Relaxed structures from a DFT study of one NO molecule in organosilicate glass (SiCOH) with CH2 as a quarter of its bridges (modelled as Si32C16O48H32)

They can include metastable forms, forms that only their symmetry keeps from distorting, and reference structures, such as a clean host or a free molecule. Many lattices were held, and may come from another functional. Learned potentials proposed many of the starting structures, and made any amorphous part.

A cell of the film with one added NO (16 C, 32 H, 1 N, 49 O and 32 Si atoms, net moment 1 μB), relaxed in r2SCAN+rVV10:
130
Lattice="11.8382 0.1619 0.2626 0.1612 11.999 0.07 0.2624 0.0721 12.0268" pbc="T T T"
C 9.439 9.13 0.27
O 8.127 4.056 0.479
O 4.821 1.429 0.808
H 9.856 10.026 0.752
H 1.39 0.948 0.871
O 8.377 6.602 0.945
O 2.384 9.827 0.983
H 7.452 11.511 1.048
H 4.139 3.841 1.38
Si 5.906 9.685 1.544
Si 8.542 8.105 1.572
H 7.314 2.469 1.734
Si 8.083 5.17 1.661
C 6.708 11.327 1.831
O 7.043 8.605 1.961
Si 5.625 0.883 2.131
H 1.158 4.888 2.136
O 6.628 5.11 2.366
C 4.103 4.047 2.457
H 10.321 4.779 2.498
H 2.499 7.363 2.474
O 4.594 9.506 2.479
Si 2.977 9.669 2.478
C 6.712 2.272 2.629
H 3.936 5.134 2.552
H 7.292 11.142 2.75
H 0.277 3.484 2.759
O 2.335 1.697 2.897
C 1.061 4.212 2.997
C 9.353 4.953 2.99
H 1.109 8.276 3.043
H 10.547 8.339 2.966
Si 5.842 3.854 3.125
C 9.508 8.042 3.172
C 2.197 8.17 3.158
Si 2.644 3.276 3.275
O 2.568 11.033 3.257
O 4.61 0.538 3.377
H 7.409 1.968 3.415
H 9.146 4.056 3.59
Si 3.017 0.439 3.703
N 10.603 1.63 3.796
H 9.101 8.817 3.837
Si 9.65 6.429 4.108
Si 0.636 5.171 4.509
O 11.208 6.332 4.6
O 11.23 1.499 4.769
O 3.017 3.293 4.872
O 1.92 6.066 4.928
Si 2.475 7.582 4.864
C 6.043 4.103 4.976
H 7.014 4.623 5.046
H 6.896 0.763 5.108
H 5.293 4.838 5.31
O 4.05 7.541 5.268
O 8.702 6.393 5.449
C 2.671 0.58 5.493
H 1.6 0.389 5.633
H 8.246 1.787 5.612
O 0.319 4.137 5.729
C 7.286 1.364 5.942
O 1.696 8.541 5.908
H 8.955 10.668 5.851
Si 3.118 2.242 6.115
O 6.51 7.624 6.141
H 3.362 11.784 6.091
Si 6.133 2.781 6.291
Si 4.979 7.961 6.513
O 4.637 2.243 6.674
Si 7.901 7.019 6.711
O 4.779 9.532 6.833
H 10.02 11.636 6.847
C 9.134 10.979 6.893
O 2.092 2.816 7.243
Si 0.967 3.977 7.2
O 11.177 9.035 7.245
Si 7.598 0.149 7.307
Si 0.924 8.916 7.266
O 8.723 8.209 7.415
O 6.752 3.434 7.654
O 1.654 5.371 7.673
O 1.331 10.439 7.667
O 6.333 11.42 7.654
O 7.586 5.911 7.848
O 4.543 7.16 7.843
Si 9.698 9.45 7.775
Si 5.071 10.54 8.073
O 3.737 11.411 8.335
O 1.317 7.857 8.438
O 11.606 3.799 8.495
Si 6.885 4.681 8.645
O 8.049 0.861 8.71
Si 2.199 11.159 8.846
Si 1.586 6.34 8.976
O 1.465 0.634 9.171
O 5.4 5.087 9.174
Si 4.575 6.468 9.3
H 3.899 2.256 9.418
O 9.824 9.633 9.396
O 5.385 9.742 9.43
O 3.03 6.259 9.743
O 7.767 4.269 9.926
Si 11.647 4.092 10.1
H 11.174 6.461 10.178
H 2.76 9.184 10.196
Si 7.675 0.705 10.272
C 2.124 10.068 10.313
C 12.09 5.882 10.371
O 5.329 7.368 10.416
O 7.611 8.757 10.399
H 1.091 9.71 10.422
O 6.079 0.723 10.487
Si 1.803 1.588 10.486
C 3.583 2.148 10.465
O 0.897 2.939 10.499
Si 6.007 8.824 10.591
O 10.211 3.738 10.714
Si 8.877 9.732 10.72
H 3.638 3.15 10.91
O 8.408 11.287 10.899
Si 8.66 3.525 11.041
O 8.335 1.933 11.096
H 0.523 5.896 11.157
Si 4.715 0.988 11.332
O 4.139 11.554 11.588
Si 2.62 10.988 11.809
H 0.339 0.278 11.956
C 1.413 0.507 11.957
H 10.571 8.577 12.033
O 5.711 9.412 12.051

A cell of the film with one added NO (16 C, 32 H, 1 N, 49 O and 32 Si atoms, net moment 1 μB), relaxed in r2SCAN+rVV10:
130
Lattice="11.8382 0.1619 0.2626 0.1612 11.999 0.07 0.2624 0.0721 12.0268" pbc="T T T"
C 9.444 9.136 0.272
O 8.134 4.057 0.484
O 4.812 1.432 0.811
H 9.857 10.034 0.755
H 1.367 0.928 0.868
O 8.377 6.608 0.945
O 2.395 9.818 0.976
H 7.44 11.518 1.035
H 4.133 3.857 1.376
Si 5.908 9.686 1.545
Si 8.547 8.111 1.573
H 7.286 2.482 1.719
Si 8.085 5.177 1.664
O 9.787 0.785 1.78
C 6.704 11.332 1.827
O 7.049 8.612 1.964
Si 5.618 0.885 2.133
N 10.168 1.832 2.122
H 1.122 4.864 2.131
O 6.627 5.114 2.364
C 4.096 4.058 2.454
H 10.324 4.805 2.487
H 2.488 7.364 2.475
O 4.598 9.503 2.481
Si 2.98 9.667 2.475
C 6.701 2.279 2.623
H 3.927 5.145 2.554
H 7.302 11.152 2.737
H 0.262 3.466 2.795
O 2.336 1.7 2.886
C 1.047 4.202 3.004
C 9.359 4.965 2.989
H 1.106 8.287 3.05
H 10.557 8.335 2.957
Si 5.835 3.862 3.123
C 9.517 8.048 3.171
C 2.194 8.174 3.16
O 2.57 11.035 3.245
Si 2.64 3.279 3.27
O 4.608 0.539 3.382
H 7.409 1.984 3.404
H 9.175 4.062 3.586
Si 3.012 0.441 3.696
H 9.121 8.831 3.831
Si 9.654 6.436 4.11
Si 0.636 5.172 4.513
O 11.21 6.336 4.609
O 3.019 3.292 4.866
O 1.924 6.065 4.925
Si 2.476 7.583 4.864
C 6.041 4.106 4.974
H 7.012 4.625 5.043
H 6.911 0.765 5.106
H 5.292 4.839 5.314
O 4.052 7.545 5.267
O 8.704 6.399 5.45
C 2.641 0.589 5.481
H 1.56 0.435 5.597
H 8.257 1.794 5.616
O 0.329 4.139 5.736
C 7.296 1.367 5.941
O 1.698 8.537 5.912
H 8.955 10.669 5.857
Si 3.119 2.242 6.109
O 6.512 7.623 6.142
H 3.292 11.777 6.093
Si 6.135 2.779 6.285
Si 4.981 7.964 6.512
O 4.642 2.226 6.658
Si 7.902 7.019 6.713
O 4.787 9.537 6.829
C 9.135 10.98 6.898
H 10.023 11.634 6.852
O 2.108 2.824 7.246
Si 0.979 3.982 7.205
O 11.176 9.035 7.244
Si 7.602 0.155 7.31
Si 0.922 8.915 7.267
O 8.721 8.21 7.421
O 6.744 3.433 7.653
O 1.663 5.377 7.679
O 1.33 10.439 7.665
O 6.337 11.428 7.657
O 7.586 5.908 7.847
O 4.542 7.167 7.843
Si 9.699 9.449 7.778
Si 5.074 10.545 8.07
O 3.738 11.414 8.326
O 1.311 7.859 8.444
O 11.62 3.798 8.501
Si 6.882 4.68 8.643
O 8.053 0.87 8.712
Si 2.202 11.158 8.841
Si 1.589 6.345 8.983
O 1.466 0.633 9.167
O 5.397 5.089 9.17
Si 4.578 6.475 9.299
H 3.896 2.25 9.415
O 9.83 9.636 9.398
O 5.387 9.747 9.429
O 3.035 6.27 9.749
O 7.76 4.268 9.928
Si 11.653 4.092 10.107
H 11.182 6.458 10.194
H 2.771 9.18 10.183
Si 7.681 0.712 10.274
C 2.135 10.063 10.306
C 12.1 5.88 10.381
O 5.34 7.371 10.411
O 7.615 8.767 10.399
H 1.103 9.704 10.419
O 6.085 0.733 10.493
Si 1.803 1.582 10.487
C 3.582 2.146 10.463
O 0.891 2.929 10.51
Si 6.011 8.829 10.59
O 10.21 3.749 10.71
Si 8.884 9.738 10.722
H 3.637 3.149 10.904
O 8.415 11.294 10.898
Si 8.661 3.531 11.041
O 8.343 1.938 11.102
H 0.537 5.891 11.166
Si 4.716 0.991 11.333
O 4.148 11.552 11.585
Si 2.631 10.98 11.803
H 0.343 0.245 11.923
C 1.413 0.49 11.948
H 10.577 8.586 12.036
O 5.712 9.41 12.053

A cell of the film with one added NO (16 C, 32 H, 1 N, 49 O and 32 Si atoms, net moment 1 μB), relaxed in r2SCAN+rVV10:
130
Lattice="11.8382 0.1619 0.2626 0.1612 11.999 0.07 0.2624 0.0721 12.0268" pbc="T T T"
C 9.445 9.141 0.276
O 8.113 4.067 0.48
O 4.809 1.432 0.817
H 9.855 10.041 0.757
H 1.368 0.903 0.879
O 8.372 6.613 0.948
O 2.415 9.8 0.974
H 7.44 11.521 1.042
H 4.128 3.861 1.381
N 9.778 0.903 1.534
Si 8.552 8.114 1.578
Si 5.914 9.688 1.557
O 10.207 1.974 1.698
H 7.282 2.488 1.722
Si 8.078 5.181 1.666
C 6.705 11.336 1.835
O 7.059 8.619 1.98
Si 5.618 0.888 2.139
H 1.111 4.858 2.142
O 6.623 5.119 2.373
C 4.091 4.061 2.46
H 10.323 4.818 2.475
H 2.487 7.359 2.482
O 4.606 9.498 2.494
Si 2.988 9.66 2.478
C 6.698 2.285 2.627
H 3.92 5.147 2.562
H 7.306 11.16 2.744
H 0.257 3.459 2.811
O 2.335 1.698 2.887
H 10.573 8.318 2.948
C 1.042 4.197 3.015
C 9.359 4.966 2.984
Si 5.83 3.866 3.128
H 1.109 8.288 3.054
C 9.531 8.045 3.17
C 2.196 8.171 3.166
O 2.572 11.033 3.237
Si 2.637 3.276 3.275
O 4.607 0.54 3.388
H 7.41 1.99 3.403
H 9.183 4.056 3.573
Si 3.01 0.438 3.696
H 9.149 8.833 3.833
Si 9.654 6.433 4.111
Si 0.634 5.167 4.526
O 11.207 6.328 4.621
O 3.014 3.286 4.872
O 1.922 6.061 4.933
Si 2.474 7.58 4.872
C 6.033 4.106 4.979
H 6.92 0.767 5.107
H 7.004 4.627 5.05
H 5.283 4.837 5.32
O 4.049 7.545 5.276
O 8.699 6.401 5.447
C 2.635 0.581 5.481
H 1.553 0.427 5.594
H 8.259 1.802 5.627
O 0.328 4.136 5.75
C 7.298 1.37 5.945
O 1.694 8.534 5.918
H 8.943 10.666 5.861
Si 3.115 2.232 6.112
O 6.509 7.624 6.145
H 3.284 11.768 6.091
Si 6.129 2.776 6.286
Si 4.98 7.967 6.518
O 4.639 2.214 6.656
Si 7.9 7.019 6.713
O 4.791 9.54 6.837
H 10.019 11.63 6.848
C 9.129 10.979 6.9
Si 0.981 3.974 7.218
O 11.171 9.035 7.246
Si 7.601 0.158 7.315
O 2.108 2.814 7.253
Si 0.917 8.91 7.272
O 8.719 8.208 7.425
O 6.731 3.431 7.656
O 1.669 5.367 7.692
O 1.328 10.432 7.672
O 6.335 11.435 7.665
O 7.584 5.904 7.844
Si 9.695 9.449 7.781
O 4.541 7.172 7.851
Si 5.075 10.548 8.078
O 3.736 11.415 8.329
O 1.301 7.851 8.447
O 11.624 3.791 8.517
Si 6.877 4.68 8.642
O 8.056 0.874 8.716
Si 2.202 11.152 8.846
Si 1.589 6.34 8.992
O 1.461 0.623 9.177
O 5.396 5.095 9.177
Si 4.578 6.48 9.307
H 3.885 2.248 9.424
O 9.829 9.639 9.401
O 5.389 9.754 9.438
O 3.035 6.276 9.758
O 7.759 4.262 9.922
Si 11.655 4.084 10.122
H 11.187 6.449 10.216
H 2.787 9.171 10.176
Si 7.682 0.716 10.278
C 2.148 10.051 10.306
C 12.107 5.872 10.396
O 5.339 7.377 10.419
O 7.617 8.768 10.402
H 1.119 9.687 10.426
O 6.087 0.747 10.496
Si 1.797 1.568 10.5
C 3.574 2.141 10.472
O 0.878 2.91 10.532
Si 6.014 8.833 10.598
O 10.206 3.757 10.723
Si 8.884 9.741 10.726
H 3.626 3.144 10.915
O 8.41 11.296 10.902
Si 8.655 3.537 11.043
O 8.349 1.939 11.109
H 0.551 5.882 11.179
Si 4.717 0.991 11.338
O 4.16 11.546 11.586
Si 2.647 10.965 11.804
H 0.354 0.207 11.93
C 1.421 0.467 11.956
H 10.58 8.594 12.04
O 5.722 9.41 12.064

A cell of the film with one added NO (16 C, 32 H, 1 N, 49 O and 32 Si atoms, net moment 1 μB), relaxed in r2SCAN+rVV10:
130
Lattice="11.8382 0.1619 0.2626 0.1612 11.999 0.07 0.2624 0.0721 12.0268" pbc="T T T"
O 8.124 4.053 0.448
H 9.873 10.016 0.719
H 1.383 0.925 0.834
O 4.818 1.424 0.777
O 8.377 6.6 0.911
O 2.404 9.811 0.941
H 7.45 11.514 1.004
H 4.135 3.854 1.347
Si 8.555 8.102 1.539
Si 5.92 9.684 1.514
O 9.829 0.656 1.629
Si 8.084 5.169 1.631
H 7.294 2.484 1.695
C 6.715 11.33 1.797
O 7.061 8.611 1.936
Si 5.623 0.88 2.1
H 1.117 4.847 2.1
O 6.628 5.11 2.336
N 9.92 1.509 2.417
C 4.096 4.054 2.425
H 2.503 7.355 2.44
O 4.608 9.499 2.446
Si 2.99 9.66 2.44
H 10.324 4.79 2.451
H 3.926 5.14 2.526
C 6.702 2.277 2.595
H 7.312 11.15 2.708
H 0.262 3.45 2.774
O 2.343 1.692 2.853
H 10.576 8.303 2.906
C 1.047 4.189 2.976
C 9.36 4.953 2.954
H 1.118 8.276 3.012
Si 5.835 3.86 3.096
C 9.533 8.033 3.13
C 2.206 8.164 3.124
Si 2.642 3.27 3.24
O 2.576 11.026 3.211
O 4.614 0.531 3.349
H 7.402 1.981 3.383
H 9.173 4.049 3.549
Si 3.018 0.432 3.663
H 9.155 8.823 3.794
Si 9.658 6.424 4.075
Si 0.64 5.161 4.484
O 11.211 6.322 4.581
O 3.02 3.283 4.836
Si 2.484 7.574 4.831
C 6.042 4.1 4.947
O 1.927 6.057 4.89
H 7.012 4.62 5.016
H 6.914 0.757 5.073
O 4.058 7.534 5.237
H 5.292 4.831 5.289
C 2.644 0.579 5.448
O 8.704 6.394 5.412
H 1.562 0.424 5.56
H 8.261 1.785 5.579
O 0.335 4.13 5.709
H 8.937 10.643 5.822
C 7.301 1.36 5.907
O 1.704 8.53 5.877
Si 3.122 2.231 6.078
O 6.519 7.63 6.111
H 3.293 11.766 6.059
Si 6.138 2.769 6.255
Si 4.986 7.96 6.481
O 4.645 2.213 6.624
Si 7.907 7.014 6.678
O 4.782 9.531 6.8
H 10.022 11.616 6.792
C 9.133 10.965 6.857
O 2.113 2.814 7.218
Si 0.985 3.973 7.178
Si 0.929 8.908 7.232
O 11.183 9.03 7.209
Si 7.606 0.144 7.274
O 8.734 8.194 7.394
O 6.742 3.421 7.626
O 1.671 5.368 7.65
O 1.337 10.432 7.63
O 6.339 11.421 7.62
Si 9.706 9.441 7.744
O 7.584 5.898 7.805
O 4.554 7.158 7.812
Si 5.076 10.541 8.038
O 3.741 11.412 8.296
O 1.319 7.852 8.408
O 11.625 3.794 8.474
Si 6.887 4.672 8.61
O 8.061 0.855 8.677
Si 2.205 11.153 8.808
Si 1.597 6.34 8.951
O 1.464 0.627 9.133
O 5.405 5.084 9.146
Si 4.587 6.47 9.27
H 3.906 2.237 9.376
O 9.839 9.634 9.364
O 5.391 9.744 9.397
O 3.043 6.267 9.717
O 7.776 4.263 9.888
Si 11.661 4.088 10.079
H 2.775 9.175 10.147
Si 7.691 0.704 10.24
H 11.19 6.455 10.159
C 12.108 5.878 10.349
C 2.139 10.058 10.271
C 3.591 2.136 10.424
O 5.347 7.369 10.382
O 7.623 8.765 10.358
H 1.107 9.699 10.386
O 6.095 0.724 10.46
Si 1.81 1.576 10.451
O 0.903 2.926 10.479
Si 6.02 8.827 10.556
O 10.22 3.748 10.691
Si 8.893 9.733 10.688
H 3.648 3.141 10.862
O 8.426 11.289 10.872
Si 8.668 3.527 11.008
O 8.352 1.933 11.063
H 0.543 5.893 11.134
Si 4.725 0.982 11.297
O 4.156 11.543 11.549
Si 2.639 10.973 11.768
H 0.354 0.244 11.893
C 1.425 0.486 11.914
H 10.58 8.566 11.996
O 5.729 9.41 12.02
C 9.714 9.195 12.262

A cell of the film with one added NO (16 C, 32 H, 1 N, 49 O and 32 Si atoms, net moment 1 μB), relaxed in r2SCAN+rVV10:
130
Lattice="11.8382 0.1619 0.2626 0.1612 11.999 0.07 0.2624 0.0721 12.0268" pbc="T T T"
H 0.104 0.223 0.026
C 9.449 9.107 0.294
O 8.053 4.049 0.52
H 9.889 9.991 0.778
O 4.809 1.416 0.88
H 1.43 0.957 0.957
O 8.344 6.594 0.981
O 2.419 9.832 1.048
H 7.448 11.53 1.112
H 4.126 3.851 1.463
Si 8.55 8.094 1.604
Si 5.922 9.688 1.613
Si 8.059 5.164 1.706
H 7.293 2.478 1.799
C 6.711 11.335 1.901
O 7.067 8.618 2.024
Si 5.616 0.883 2.207
H 1.108 4.859 2.214
C 4.091 4.056 2.541
H 10.328 4.82 2.478
O 6.625 5.111 2.456
H 2.512 7.361 2.549
Si 2.998 9.669 2.548
H 3.928 5.144 2.637
O 4.616 9.502 2.554
C 6.699 2.276 2.698
H 7.305 11.152 2.813
H 0.256 3.461 2.887
H 10.59 8.261 2.945
O 2.34 1.702 2.966
C 9.367 4.948 2.998
C 1.04 4.2 3.09
H 1.125 8.285 3.112
Si 5.832 3.855 3.207
C 9.544 8.019 3.183
C 2.212 8.174 3.228
O 2.583 11.031 3.325
Si 2.633 3.281 3.356
O 4.609 0.541 3.462
H 7.4 1.975 3.481
H 9.208 4.033 3.585
Si 3.012 0.442 3.777
H 9.194 8.824 3.844
Si 9.644 6.414 4.133
Si 0.622 5.176 4.595
O 11.184 6.32 4.676
Si 2.481 7.589 4.939
O 2.996 3.297 4.955
O 1.899 6.083 5.004
C 6.03 4.082 5.061
H 7.008 4.587 5.137
H 6.877 0.746 5.151
O 4.056 7.524 5.345
H 5.289 4.824 5.402
O 8.657 6.382 5.445
H 1.522 0.441 5.637
C 2.608 0.59 5.555
H 8.223 1.764 5.682
O 0.315 4.157 5.828
H 8.574 10.406 5.936
C 7.261 1.332 5.997
O 1.717 8.565 5.98
Si 3.083 2.239 6.193
O 6.532 7.689 6.208
H 3.239 11.775 6.18
Si 6.104 2.743 6.362
H 9.851 11.435 6.537
Si 4.987 7.964 6.582
O 4.607 2.204 6.735
Si 7.896 6.988 6.741
O 4.736 9.527 6.909
C 8.983 10.842 6.862
O 2.076 2.825 7.334
Si 0.967 4.005 7.296
Si 0.919 8.937 7.325
O 11.178 9.068 7.274
O 11.03 1.258 7.435
Si 7.719 12.1 7.418
O 8.789 8.087 7.504
O 6.709 3.369 7.745
O 1.313 10.459 7.744
O 6.281 11.424 7.737
O 1.679 5.391 7.758
O 7.53 5.85 7.827
Si 9.682 9.404 7.809
O 4.592 7.141 7.91
Si 5.03 10.532 8.15
O 3.709 11.415 8.413
N 10.828 0.949 8.543
O 1.304 7.877 8.5
O 11.609 3.868 8.606
O 8.056 0.808 8.739
Si 6.87 4.647 8.69
Si 2.178 11.164 8.931
Si 1.601 6.37 9.054
O 1.465 0.65 9.26
O 5.402 5.067 9.26
Si 4.6 6.465 9.373
O 9.817 9.637 9.422
H 3.905 2.253 9.477
O 5.343 9.727 9.504
O 3.05 6.3 9.813
O 7.808 4.278 9.944
Si 11.667 4.135 10.214
Si 7.702 0.704 10.313
H 11.21 6.498 10.304
H 2.721 9.183 10.272
O 7.605 8.785 10.431
C 2.099 10.076 10.396
C 3.601 2.156 10.528
C 12.13 5.92 10.479
O 5.362 7.355 10.491
H 1.062 9.736 10.521
O 6.109 0.744 10.56
Si 1.817 1.607 10.574
O 0.908 2.955 10.59
Si 6.006 8.827 10.657
O 10.231 3.809 10.845
Si 8.886 9.738 10.756
H 3.671 3.161 10.964
O 8.434 11.295 10.961
O 8.387 1.943 11.098
Si 8.671 3.543 11.088
H 0.59 5.941 11.257
Si 4.732 0.991 11.391
O 4.154 11.553 11.617
Si 2.637 10.996 11.878
C 1.442 0.521 12.044
H 10.565 8.539 12.046
O 5.724 9.413 12.12

A cell of the film with one added NO (16 C, 32 H, 1 N, 49 O and 32 Si atoms, net moment 1 μB), relaxed in r2SCAN+rVV10:
130
Lattice="12.4767 0.0585 -0.1955 0.0595 11.8126 0.023 -0.1961 0.0232 11.8297" pbc="T T T"
Si 1.957 10.899 0.057
H 2.291 3.841 0.159
C 2.331 2.778 0.424
C 10.304 0.238 0.51
H 7.665 8.537 0.495
H 1.287 2.472 0.593
O 0.493 11.208 0.618
Si 6.72 6.275 0.683
H 9.41 11.548 0.746
H 10.162 1.292 0.786
H 8.902 7.356 0.911
H 7.445 3.926 0.962
H 2.47 5.895 1.016
O 5.186 6.752 1.102
C 7.873 7.672 1.141
O 2.959 10.724 1.313
O 5.352 11.786 1.266
Si 11.756 11.296 1.492
C 7.17 4.736 1.648
O 4.737 3.266 1.909
O 11.417 9.746 1.924
Si 3.223 2.687 2.046
H 11.954 5.11 1.997
C 2.522 6.257 2.05
H 1.956 7.2 2.073
Si 4.036 11.546 2.191
H 8.047 4.936 2.279
Si 4.29 6.64 2.47
O 3.322 1.153 2.603
Si 5.817 4.161 2.747
H 11.732 1.438 2.948
Si 7.859 8.269 2.895
C 12.233 0.462 2.958
H 0.829 0.611 3.038
C 12.342 4.987 3.017
O 2.368 3.566 3.111
O 9.262 9 3.241
O 6.644 9.319 3.166
H 12.116 3.951 3.316
Si 1.739 5.079 3.253
O 4.986 5.441 3.349
O 4.347 8.015 3.337
Si 10.87 9.087 3.306
O 11.538 7.633 3.534
O 4.417 10.674 3.482
Si 5.177 9.294 3.861
O 6.444 3.287 3.956
O 7.646 7.064 3.979
H 9.059 1.996 4.093
Si 11.458 6.131 4.189
O 9.862 5.746 4.342
O 11.279 10.063 4.519
H 9.788 3.488 4.664
O 2.16 5.649 4.72
Si 12.031 11.508 4.655
C 9.125 2.671 4.963
Si 8.542 6.32 5.118
Si 7.411 3.34 5.266
O 10.998 0.668 5.49
O 5.266 9.252 5.481
H 1.551 10.196 5.505
H 1.793 0.125 5.62
C 1.106 11.151 5.813
C 7.504 5.046 5.939
C 12.19 6.018 5.897
H 6.487 5.46 5.992
Si 9.877 1.546 6.234
Si 1.521 5.536 6.215
O 9.06 7.354 6.272
O 6.24 11.573 6.297
O 6.666 2.365 6.352
H 1.392 3.055 6.402
H 12.011 6.987 6.384
H 11.588 5.288 6.457
H 3.005 3.707 6.658
Si 6.047 10.011 6.672
O 8.635 0.621 6.753
C 1.943 3.855 6.915
O 7.51 9.354 6.863
Si 7.053 0.935 6.968
H 7.867 4.96 6.973
O 2.271 6.654 7.134
H 5.012 6.932 7.267
O 10.613 2.227 7.536
Si 8.46 8.219 7.509
O 11.65 10.49 7.593
Si 0.644 11.139 7.584
O 0.459 0.883 8.03
H 5.068 5.323 7.967
O 5.215 9.887 8.066
C 4.881 6.38 8.213
O 9.697 8.85 8.32
Si 11.876 1.949 8.534
O 7.581 7.284 8.507
O 1.684 10.315 8.524
O 6.731 0.984 8.559
Si 3.07 6.602 8.564
H -0.07 7.482 8.592
Si 1.731 3.701 8.745
O 9.923 5.299 8.667
Si 11.082 9.537 8.789
O 0.146 3.306 9.022
O 2.835 8.055 9.258
O 2.626 2.496 9.4
Si 6.217 6.953 9.376
C -0.084 8.239 9.388
Si 1.586 9.042 9.538
C 2.234 5.287 9.599
Si 5.738 9.858 9.609
O 7.276 10.435 9.628
O 9.026 0.587 9.741
N 10.406 5.407 9.721
Si 7.485 0.223 9.771
O 11.441 1.301 9.96
H 1.334 5.77 10.009
H 12.156 7.779 10.13
O 5.756 8.342 10.126
O 10.838 10.481 10.097
Si 10.393 0.185 10.52
H 2.877 5.054 10.458
H 7.603 5.347 10.575
O 4.904 10.82 10.618
H 5.921 4.886 10.651
C 6.593 5.756 10.723
O 2.117 0.337 10.901
Si 2.804 1.806 10.851
O 4.399 1.585 11.068
O 1.761 9.55 11.065
O 6.828 0.662 11.191
Si 5.278 0.308 11.5

A cell of the film with one added NO (16 C, 32 H, 1 N, 49 O and 32 Si atoms, net moment 1 μB), relaxed in r2SCAN+rVV10:
130
Lattice="12.4767 0.0585 -0.1955 0.0595 11.8126 0.023 -0.1961 0.0232 11.8297" pbc="T T T"
Si 1.952 10.899 0.054
H 2.29 3.838 0.157
C 2.329 2.775 0.422
C 10.3 0.242 0.507
H 7.668 8.53 0.493
H 1.286 2.47 0.59
O 0.49 11.216 0.615
Si 6.72 6.269 0.679
H 9.407 11.55 0.74
H 10.157 1.294 0.786
H 8.905 7.347 0.908
H 7.442 3.919 0.956
H 2.471 5.891 1.01
O 5.188 6.75 1.099
C 7.876 7.663 1.138
O 2.954 10.722 1.31
O 5.348 11.783 1.258
Si 11.752 11.3 1.489
C 7.17 4.73 1.642
O 4.738 3.26 1.903
O 11.418 9.747 1.918
Si 3.223 2.683 2.042
H 11.954 5.094 1.998
C 2.522 6.254 2.043
H 1.955 7.196 2.067
Si 4.034 11.543 2.185
H 8.047 4.928 2.273
Si 4.289 6.637 2.464
O 3.322 1.149 2.6
Si 5.817 4.157 2.741
Si 7.861 8.26 2.892
C 12.228 0.462 2.957
H 0.823 0.616 3.037
H 11.723 1.437 2.951
C 12.346 4.98 3.018
O 2.373 3.564 3.11
Si 1.742 5.076 3.249
O 9.265 8.991 3.235
O 6.646 9.31 3.163
H 12.124 3.946 3.325
O 4.985 5.436 3.343
O 4.346 8.011 3.332
Si 10.874 9.083 3.299
O 11.544 7.629 3.524
O 4.42 10.67 3.473
Si 5.178 9.289 3.854
O 6.444 3.286 3.95
O 7.651 7.057 3.98
H 9.053 1.98 4.086
Si 11.463 6.129 4.184
O 9.868 5.741 4.336
O 11.282 10.057 4.515
H 9.787 3.474 4.643
O 2.162 5.65 4.715
Si 12.031 11.504 4.653
C 9.124 2.66 4.952
Si 8.55 6.313 5.117
Si 7.414 3.334 5.258
O 10.998 0.661 5.492
O 5.261 9.249 5.475
H 1.554 10.198 5.507
H 1.791 0.128 5.619
C 1.106 11.152 5.812
C 7.518 5.037 5.941
C 12.196 6.033 5.893
H 6.503 5.452 6.009
Si 9.877 1.545 6.229
Si 1.524 5.54 6.21
O 6.665 2.358 6.341
O 9.07 7.346 6.272
O 6.248 11.564 6.293
H 1.389 3.059 6.396
H 12.037 7.015 6.36
H 11.586 5.324 6.474
H 3.003 3.707 6.649
Si 6.045 10.002 6.666
O 8.636 0.621 6.754
C 1.942 3.858 6.909
O 7.501 9.331 6.858
Si 7.053 0.931 6.963
H 7.895 4.943 6.97
O 2.276 6.656 7.129
H 5.013 6.943 7.263
O 10.611 2.235 7.526
Si 8.463 8.209 7.507
O 11.647 10.489 7.585
Si 0.639 11.141 7.583
O 0.451 0.884 8.032
H 5.069 5.331 7.955
O 5.211 9.884 8.06
C 4.884 6.387 8.206
O 9.689 8.86 8.318
Si 11.871 1.958 8.53
O 7.597 7.265 8.509
O 1.677 10.315 8.524
O 6.727 0.989 8.553
Si 3.072 6.605 8.56
H -0.085 7.481 8.593
Si 1.729 3.704 8.739
Si 11.077 9.542 8.785
N 10.015 5.359 8.902
O 0.142 3.316 9.013
O 2.829 8.055 9.259
O 2.619 2.495 9.396
Si 6.222 6.948 9.371
C -0.093 8.239 9.387
Si 1.578 9.041 9.537
C 2.239 5.287 9.595
Si 5.74 9.857 9.601
O 7.275 10.44 9.615
O 9.021 0.594 9.737
Si 7.482 0.228 9.764
O 11.431 1.319 9.959
O 10.379 5.538 9.995
H 1.342 5.772 10.011
H 12.145 7.785 10.131
O 5.768 8.341 10.118
O 10.839 10.493 10.089
Si 10.389 0.196 10.517
H 2.885 5.05 10.45
H 7.58 5.316 10.568
O 4.903 10.816 10.61
H 5.889 4.894 10.653
C 6.581 5.749 10.72
Si 2.799 1.804 10.845
O 2.114 0.335 10.895
O 4.395 1.582 11.059
O 1.75 9.548 11.064
O 6.823 0.662 11.185
Si 5.273 0.306 11.492
